Relaxed structures: P-4m2 AlGaAs2(100) [zincblende (110)] on I41/a BaMoO4(001)

4 cells of AlGaAs2(100) on 3 of BaMoO4(001), with [010] along [110]; the film is strained by +4.5% and −1.1% in the plane and −1.4% along its normal. The learned potential PET-MAD placed the film on the substrate, for up to three pairs of terminations. DFT then relaxed up to 6 Å on each side of the interface, with the rest of the substrate held and the rest of the film rigid, and the same atoms of each slab alone.

The interface (24 Al, 48 As, 18 Ba, 24 Ga, 18 Mo and 72 O atoms), relaxed in r2SCAN+rVV10:
204
Lattice="5.5882 5.5882 0 -11.1764 5.5882 0 0 0 56" pbc="T T F"
O -1.234 2.029 7.337
O -4.369 3.564 7.336
O 1.219 3.564 7.336
O -6.822 7.617 7.337
O -1.234 7.617 7.337
O -4.369 9.152 7.336
Mo -0.004 2.792 8.328
Ba -8.383 5.587 8.272
Ba -2.795 5.587 8.272
Ba 2.793 5.587 8.272
Mo -5.592 8.38 8.328
Mo -0.004 8.38 8.328
O 0.779 1.482 9.266
O -6.371 4.098 9.275
O -0.783 4.098 9.275
O -4.809 7.07 9.266
O 0.779 7.07 9.266
O -6.371 9.687 9.275
O -2.094 1.492 10.437
O -3.495 4.094 10.437
O 2.093 4.094 10.437
O -7.682 7.08 10.437
O -2.094 7.08 10.437
O -3.496 9.682 10.437
Ba -0.001 0.001 11.417
Mo -2.794 2.794 11.42
Mo 2.795 2.794 11.42
Ba -5.589 5.589 11.417
Ba -0.001 5.589 11.417
Mo -2.794 8.382 11.42
O -4.093 2.102 12.41
O 1.496 2.102 12.41
O -1.495 3.486 12.41
O -4.093 7.69 12.41
O -7.084 9.074 12.41
O -1.495 9.074 12.41
O -9.681 4.896 13.582
O -4.093 4.896 13.582
O 1.495 4.896 13.582
O -7.084 6.28 13.582
O -1.495 6.28 13.582
O 4.093 6.28 13.582
Ba -5.588 2.794 14.574
Ba 0 2.794 14.574
Mo -8.382 5.588 14.574
Mo -2.794 5.588 14.574
Mo 2.794 5.588 14.574
Ba -5.588 8.382 14.574
O -7.69 4.29 15.567
O -2.102 4.29 15.567
O 3.486 4.29 15.567
O -9.074 6.887 15.567
O -3.486 6.887 15.567
O 2.102 6.887 15.567
O -0.692 1.299 16.738
O -4.896 4.29 16.738
O 0.692 4.29 16.738
O -6.28 6.887 16.738
O -0.692 6.887 16.738
O -4.896 9.878 16.738
Mo 0 0 17.73
Ba -2.794 2.794 17.73
Ba 2.794 2.794 17.73
Mo -5.588 5.588 17.73
Mo 0 5.588 17.73
Ba -2.794 8.382 17.73
O -6.887 4.896 18.723
O -1.299 4.896 18.723
O 4.29 4.896 18.723
O -9.878 6.28 18.723
O -4.29 6.28 18.723
O 1.299 6.28 18.723
O -1.299 2.102 19.894
O -4.29 3.486 19.894
O 1.299 3.486 19.894
O -6.887 7.69 19.894
O -1.299 7.69 19.894
O -4.29 9.074 19.894
Mo -0.001 2.805 20.868
Ba -8.389 5.598 20.933
Ba -2.836 5.599 20.925
Ba 2.846 5.607 20.858
Mo -5.578 8.364 20.89
Mo -0.002 8.378 20.887
O 0.637 1.43 21.782
O -0.834 4.077 21.808
O -6.271 4.082 21.896
O -4.91 7.052 21.901
O 0.644 7.069 21.885
O -6.215 9.679 21.866
O 1.978 3.895 22.555
O -2.089 1.615 23.049
O -7.775 7.011 23.179
O -3.644 3.894 23.417
O -3.618 9.486 23.354
O -2.074 7.205 23.481
Mo 2.707 2.941 23.907
Ba 0.046 5.259 23.913
Ba 0.058 0.239 24.055
Ba -5.72 5.553 24.158
Mo -2.83 2.604 24.291
Mo -2.919 8.356 24.487
O 3.784 4.136 24.597
O 1.199 2.71 24.787
O 1.869 6.771 25.1
O -1.374 3.237 25.172
O -4.275 7.516 25.378
O -7.506 3.911 25.513
As -7.574 7.322 26.584
As -1.031 6.299 26.736
As -3.917 3.664 26.829
Al -1.499 3.891 26.938
Al 1.361 6.851 26.887
Al -5.243 7.964 26.94
As -4.875 10.326 26.917
Al -8.07 4.957 26.994
Ga 2.418 2.944 28.497
As 2.676 5.453 28.536
As -0.085 2.679 28.593
Ga -0.466 0.248 28.719
As -7.052 3.984 28.94
As -4.247 6.872 28.876
Ga -1.823 7.155 28.872
Ga -4.686 4.49 28.964
Al -1.08 3.672 30.679
Al 1.698 6.439 30.654
As -7.824 7.593 30.652
As -5.037 10.388 30.73
As -3.528 3.307 30.754
Al -8.182 5.146 30.766
As -0.742 6.104 30.774
Al -5.377 7.947 30.759
As -0.092 2.662 32.698
Ga 2.353 3.007 32.699
As -7.077 4.059 32.698
Ga -4.632 4.404 32.699
As 2.702 5.456 32.698
Ga 5.147 5.801 32.699
As -4.283 6.853 32.698
Ga -1.838 7.199 32.699
As -3.583 3.342 34.668
Al -1.146 3.699 34.667
Al -8.132 5.096 34.667
As -0.789 6.136 34.668
Al 1.648 6.493 34.667
As -7.774 7.533 34.668
Al -5.337 7.89 34.667
As -4.98 10.327 34.668
As -0.092 2.662 36.638
Ga 2.353 3.007 36.639
As -7.077 4.059 36.638
Ga -4.632 4.404 36.639
As 2.702 5.456 36.638
Ga 5.147 5.801 36.639
As -4.283 6.853 36.638
Ga -1.838 7.199 36.639
As -3.583 3.342 38.608
Al -1.146 3.699 38.607
Al -8.132 5.096 38.607
As -0.789 6.136 38.608
Al 1.648 6.493 38.607
As -7.774 7.533 38.608
Al -5.337 7.89 38.607
As -4.98 10.327 38.608
As -0.092 2.662 40.578
Ga 2.353 3.007 40.579
As -7.077 4.059 40.578
Ga -4.632 4.404 40.579
As 2.702 5.456 40.578
Ga 5.147 5.801 40.579
As -4.283 6.853 40.578
Ga -1.838 7.199 40.579
As -3.583 3.342 42.548
Al -1.146 3.699 42.547
Al -8.132 5.096 42.547
As -0.789 6.136 42.548
Al 1.648 6.493 42.547
As -7.774 7.533 42.548
Al -5.337 7.89 42.547
As -4.98 10.327 42.548
As -0.113 2.667 44.533
Ga 2.34 3.009 44.498
As -7.098 4.064 44.533
Ga -4.645 4.406 44.498
As 2.681 5.462 44.533
Ga 5.134 5.803 44.498
As -4.304 6.859 44.533
Ga -1.851 7.2 44.498
As -3.574 3.33 46.472
As -0.78 6.124 46.472
As -7.765 7.521 46.472
As -4.971 10.315 46.472
Al -1.136 3.686 46.575
Al -8.121 5.083 46.575
Al 1.658 6.48 46.575
Al -5.327 7.878 46.575
Ga -0.745 0.497 47.959
Ga 2.049 3.291 47.959
Ga -4.936 4.688 47.959
Ga -2.142 7.482 47.959
As -0.193 2.74 48.651
As -7.179 4.137 48.651
As 2.601 5.534 48.651
As -4.384 6.931 48.651

The strained slab of P-4m2 AlGaAs2(100) [zincblende (110)] alone (24 Al, 48 As and 24 Ga atoms), relaxed in r2SCAN+rVV10:
96
Lattice="5.5882 5.5882 0 -11.1764 5.5882 0 0 0 35.84" pbc="T T F"
As -3.67 3.459 6.878
As -0.876 6.254 6.878
As -7.862 7.65 6.878
As -5.067 10.445 6.878
Al -1.417 4.001 7.551
Al -8.403 5.397 7.551
Al 1.376 6.795 7.551
Al -5.609 8.192 7.551
As -0.06 2.646 9.043
Ga 2.385 2.995 8.969
As -7.045 4.043 9.044
Ga -4.6 4.392 8.969
As 2.734 5.441 9.043
Ga 5.179 5.789 8.969
As -4.251 6.837 9.043
Ga -1.806 7.186 8.969
As -3.579 3.373 11.005
Al -1.125 3.713 11.031
Al -8.11 5.11 11.031
As -0.786 6.167 11.005
Al 1.669 6.507 11.031
As -7.771 7.564 11.005
Al -5.316 7.904 11.031
As -4.977 10.359 11.005
Ga -0.421 0.215 12.995
As -0.072 2.664 12.993
Ga 2.373 3.01 12.995
As -7.057 4.061 12.993
Ga -4.612 4.407 12.995
As 2.722 5.458 12.993
As -4.263 6.855 12.993
Ga -1.818 7.201 12.995
As -3.564 3.344 14.964
Al -1.127 3.701 14.963
Al -8.112 5.098 14.963
As -0.769 6.138 14.964
Al 1.667 6.495 14.963
As -7.755 7.535 14.964
Al -5.318 7.892 14.963
As -4.961 10.329 14.964
Ga -0.421 0.215 16.934
As -0.072 2.664 16.933
Ga 2.373 3.01 16.934
As -7.057 4.061 16.933
Ga -4.612 4.407 16.934
As 2.722 5.458 16.933
As -4.263 6.855 16.933
Ga -1.818 7.201 16.934
As -3.564 3.344 18.904
Al -1.127 3.701 18.903
Al -8.112 5.098 18.903
As -0.769 6.138 18.904
Al 1.667 6.495 18.903
As -7.755 7.535 18.904
Al -5.318 7.892 18.903
As -4.961 10.329 18.904
Ga -0.421 0.215 20.874
As -0.072 2.664 20.873
Ga 2.373 3.01 20.874
As -7.057 4.061 20.873
Ga -4.612 4.407 20.874
As 2.722 5.458 20.873
As -4.263 6.855 20.873
Ga -1.818 7.201 20.874
As -3.564 3.344 22.844
Al -1.127 3.701 22.843
Al -8.112 5.098 22.843
As -0.769 6.138 22.844
Al 1.667 6.495 22.843
As -7.755 7.535 22.844
Al -5.318 7.892 22.843
As -4.961 10.329 22.844
Ga -0.434 0.217 24.794
As -0.094 2.67 24.829
Ga 2.36 3.011 24.794
As -7.079 4.067 24.829
Ga -4.625 4.408 24.794
As 2.7 5.464 24.829
As -4.285 6.861 24.829
Ga -1.831 7.202 24.794
As -3.555 3.332 26.768
As -0.76 6.126 26.768
As -7.746 7.523 26.768
As -4.952 10.318 26.768
Al -1.116 3.689 26.871
Al -8.102 5.086 26.871
Al 1.678 6.483 26.871
Al -5.308 7.88 26.871
Ga -0.726 0.499 28.255
Ga 2.068 3.293 28.255
Ga -4.917 4.69 28.255
Ga -2.123 7.484 28.255
As -0.174 2.742 28.947
As -7.159 4.139 28.947
As 2.62 5.536 28.947
As -4.365 6.933 28.947

The interface (24 Al, 48 As, 18 Ba, 24 Ga, 18 Mo and 72 O atoms), relaxed in r2SCAN+rVV10:
204
Lattice="5.5882 5.5882 0 -11.1764 5.5882 0 0 0 56" pbc="T T F"
O -1.234 2.029 7.284
O -4.369 3.564 7.283
O 1.219 3.564 7.283
O -6.822 7.617 7.284
O -1.234 7.617 7.284
O -4.369 9.152 7.283
Ba -8.383 5.587 8.22
Ba -2.795 5.587 8.22
Ba 2.793 5.587 8.22
Mo -0.004 2.792 8.275
Mo -5.592 8.38 8.275
Mo -0.004 8.38 8.275
O 0.779 1.482 9.213
O -6.371 4.098 9.222
O -0.783 4.098 9.222
O -4.809 7.07 9.213
O 0.779 7.07 9.213
O -6.371 9.687 9.222
O -2.094 1.492 10.385
O -3.495 4.094 10.385
O 2.093 4.094 10.385
O -7.682 7.08 10.385
O -2.094 7.08 10.385
O -3.496 9.682 10.385
Ba -0.001 0.001 11.365
Mo -2.794 2.794 11.368
Mo 2.795 2.794 11.368
Ba -5.589 5.589 11.365
Ba -0.001 5.589 11.365
Mo -2.794 8.382 11.368
O -4.093 2.102 12.358
O 1.496 2.102 12.358
O -1.495 3.486 12.358
O -4.093 7.69 12.358
O -7.084 9.074 12.358
O -1.495 9.074 12.358
O -9.681 4.896 13.529
O -4.093 4.896 13.529
O 1.495 4.896 13.529
O -7.084 6.28 13.529
O -1.495 6.28 13.529
O 4.093 6.28 13.529
Ba -5.588 2.794 14.522
Ba 0 2.794 14.522
Mo -8.382 5.588 14.522
Mo -2.794 5.588 14.522
Mo 2.794 5.588 14.522
Ba -5.588 8.382 14.522
O -7.69 4.29 15.514
O -2.102 4.29 15.514
O 3.486 4.29 15.514
O -9.074 6.887 15.514
O -3.486 6.887 15.514
O 2.102 6.887 15.514
O -0.692 1.299 16.686
O -4.896 4.29 16.686
O 0.692 4.29 16.686
O -6.28 6.887 16.686
O -0.692 6.887 16.686
O -4.896 9.878 16.686
Mo 0 0 17.678
Ba -2.794 2.794 17.678
Ba 2.794 2.794 17.678
Mo -5.588 5.588 17.678
Mo 0 5.588 17.678
Ba -2.794 8.382 17.678
O -6.887 4.896 18.671
O -1.299 4.896 18.671
O 4.29 4.896 18.671
O -9.878 6.28 18.671
O -4.29 6.28 18.671
O 1.299 6.28 18.671
O -1.299 2.102 19.842
O -4.29 3.486 19.842
O 1.299 3.486 19.842
O -6.887 7.69 19.842
O -1.299 7.69 19.842
O -4.29 9.074 19.842
Mo -0.003 2.805 20.814
Ba 2.826 5.607 20.771
Mo -5.582 8.37 20.838
Mo -0.002 8.378 20.838
Ba -8.376 5.589 20.882
Ba -2.84 5.602 20.89
O 0.68 1.456 21.734
O -6.263 4.087 21.846
O -0.806 4.094 21.755
O 0.648 7.074 21.842
O -6.236 9.683 21.81
O -4.925 7.059 21.855
O 1.997 3.951 22.538
O -2.028 1.611 22.836
O -7.769 7.028 23.156
O -3.615 9.528 23.224
O -3.619 3.916 23.33
O -2.063 7.181 23.405
Mo 2.716 2.967 23.853
Ba 0.012 5.256 23.897
Ba 0.067 0.233 23.964
Mo -2.797 2.55 24.101
Ba -5.705 5.553 24.128
Mo -2.926 8.38 24.36
O 3.822 4.103 24.6
O 1.229 2.707 24.759
O 1.855 6.847 24.968
O -1.417 3.119 25.082
O -4.253 7.555 25.272
O -7.487 3.84 25.41
As -7.594 7.345 26.607
As -3.889 3.665 26.846
As -1.005 6.266 26.757
As -4.883 10.345 26.883
Ga 1.356 6.861 27.014
Ga -5.289 7.993 27.049
Ga -1.488 3.885 27.078
Ga -8.1 5.02 27.127
Al 2.432 2.933 28.535
As 2.707 5.436 28.593
As -0.06 2.643 28.665
Al 5.157 5.799 28.746
As -4.23 6.85 28.913
Al -1.807 7.13 28.881
As -7.025 3.956 28.982
Al -4.648 4.453 28.966
Ga -1.067 3.658 30.733
Ga 1.716 6.424 30.703
As -7.806 7.577 30.689
As -3.512 3.292 30.798
Ga -8.16 5.126 30.809
As -0.725 6.089 30.804
Ga -5.356 7.923 30.8
As -5.01 10.36 30.77
As -0.07 2.635 32.735
Al 2.367 2.992 32.734
As -7.055 4.032 32.735
Al -4.618 4.389 32.734
As 2.724 5.429 32.735
Al 5.161 5.786 32.734
As -4.261 6.826 32.735
Al -1.824 7.183 32.734
As -3.564 3.352 34.704
Ga -1.119 3.697 34.706
Ga -8.104 5.095 34.706
As -0.77 6.146 34.704
Ga 1.675 6.492 34.706
As -7.755 7.543 34.704
Ga -5.31 7.889 34.706
As -4.961 10.337 34.704
As -0.07 2.635 36.675
Al 2.367 2.992 36.674
As -7.055 4.032 36.675
Al -4.618 4.389 36.674
As 2.724 5.429 36.675
Al 5.161 5.786 36.674
As -4.261 6.826 36.675
Al -1.824 7.183 36.674
As -3.564 3.352 38.644
Ga -1.119 3.697 38.645
Ga -8.104 5.095 38.645
As -0.77 6.146 38.644
Ga 1.675 6.492 38.645
As -7.755 7.543 38.644
Ga -5.31 7.889 38.645
As -4.961 10.337 38.644
As -0.07 2.635 40.615
Al 2.367 2.992 40.614
As -7.055 4.032 40.615
Al -4.618 4.389 40.614
As 2.724 5.429 40.615
Al 5.161 5.786 40.614
As -4.261 6.826 40.615
Al -1.824 7.183 40.614
As -3.564 3.352 42.584
Ga -1.119 3.697 42.585
Ga -8.104 5.095 42.585
As -0.77 6.146 42.584
Ga 1.675 6.492 42.585
As -7.755 7.543 42.584
Ga -5.31 7.889 42.585
As -4.961 10.337 42.584
Al 2.366 3.005 44.544
Al -4.619 4.402 44.544
Al 5.16 5.799 44.544
Al -1.825 7.196 44.544
As -0.081 2.658 44.563
As -7.066 4.055 44.563
As 2.713 5.452 44.563
As -4.272 6.849 44.563
As -3.556 3.336 46.52
As -0.762 6.13 46.52
As -7.747 7.527 46.52
As -4.953 10.322 46.52
Ga -1.11 3.685 46.595
Ga -8.095 5.082 46.595
Ga 1.684 6.479 46.595
Ga -5.301 7.876 46.595
Al -0.72 0.49 48.025
Al 2.075 3.284 48.025
Al -4.911 4.681 48.025
Al -2.117 7.475 48.025
As -0.182 2.746 48.684
As -7.167 4.143 48.684
As 2.612 5.54 48.684
As -4.373 6.937 48.684

The strained slab of P-4m2 AlGaAs2(100) [zincblende (110)] alone (24 Al, 48 As and 24 Ga atoms), relaxed in r2SCAN+rVV10:
96
Lattice="5.5882 5.5882 0 -11.1764 5.5882 0 0 0 35.84" pbc="T T F"
As -3.636 3.417 6.89
As -0.842 6.211 6.89
As -7.828 7.608 6.889
As -5.033 10.402 6.889
Ga -1.394 3.968 7.586
Ga -8.379 5.366 7.586
Ga 1.4 6.763 7.586
Ga -5.585 8.16 7.585
Al 2.405 2.965 8.968
Al -4.581 4.362 8.968
Al 5.199 5.759 8.968
Al -1.786 7.157 8.968
As -0.036 2.612 9.066
As -7.022 4.01 9.066
As 2.758 5.406 9.066
As -4.227 6.803 9.065
As -3.56 3.343 11.008
Ga -1.108 3.686 11.045
Ga -8.094 5.083 11.045
As -0.766 6.137 11.008
Ga 1.686 6.48 11.045
As -7.751 7.534 11.008
Ga -5.299 7.877 11.045
As -4.957 10.328 11.008
As -0.05 2.625 12.998
Al 2.387 2.982 12.997
As -7.035 4.022 12.998
Al -4.598 4.379 12.997
As 2.744 5.419 12.998
Al 5.181 5.776 12.997
As -4.241 6.816 12.998
Al -1.804 7.173 12.997
As -3.544 3.342 14.967
Ga -1.099 3.688 14.968
Ga -8.084 5.085 14.968
As -0.749 6.136 14.967
Ga 1.696 6.482 14.968
As -7.735 7.533 14.967
Ga -5.29 7.879 14.968
As -4.941 10.327 14.967
As -0.05 2.625 16.938
Al 2.387 2.982 16.937
As -7.035 4.022 16.938
Al -4.598 4.379 16.937
As 2.744 5.419 16.938
Al 5.181 5.776 16.937
As -4.241 6.816 16.938
Al -1.804 7.173 16.937
As -3.544 3.342 18.907
Ga -1.099 3.688 18.908
Ga -8.084 5.085 18.908
As -0.749 6.136 18.907
Ga 1.696 6.482 18.908
As -7.735 7.533 18.907
Ga -5.29 7.879 18.908
As -4.941 10.327 18.907
As -0.05 2.625 20.878
Al 2.387 2.982 20.877
As -7.035 4.022 20.878
Al -4.598 4.379 20.877
As 2.744 5.419 20.878
Al 5.181 5.776 20.877
As -4.241 6.816 20.878
Al -1.804 7.173 20.877
As -3.544 3.342 22.847
Ga -1.099 3.688 22.848
Ga -8.084 5.085 22.848
As -0.749 6.136 22.847
Ga 1.696 6.482 22.848
As -7.735 7.533 22.847
Ga -5.29 7.879 22.848
As -4.941 10.327 22.847
As -0.061 2.648 24.826
Al 2.386 2.995 24.807
As -7.046 4.045 24.826
Al -4.599 4.392 24.807
As 2.733 5.442 24.826
Al 5.18 5.789 24.807
As -4.252 6.84 24.826
Al -1.805 7.186 24.807
As -3.536 3.326 26.783
As -0.742 6.121 26.783
As -7.727 7.518 26.783
As -4.933 10.312 26.783
Ga -1.09 3.675 26.858
Ga -8.075 5.072 26.858
Ga 1.704 6.47 26.858
Ga -5.281 7.867 26.858
Al -0.699 0.48 28.288
Al 2.095 3.275 28.288
Al -4.891 4.671 28.288
Al -2.096 7.466 28.288
As -0.162 2.736 28.947
As -7.147 4.134 28.947
As 2.632 5.531 28.947
As -4.353 6.928 28.947
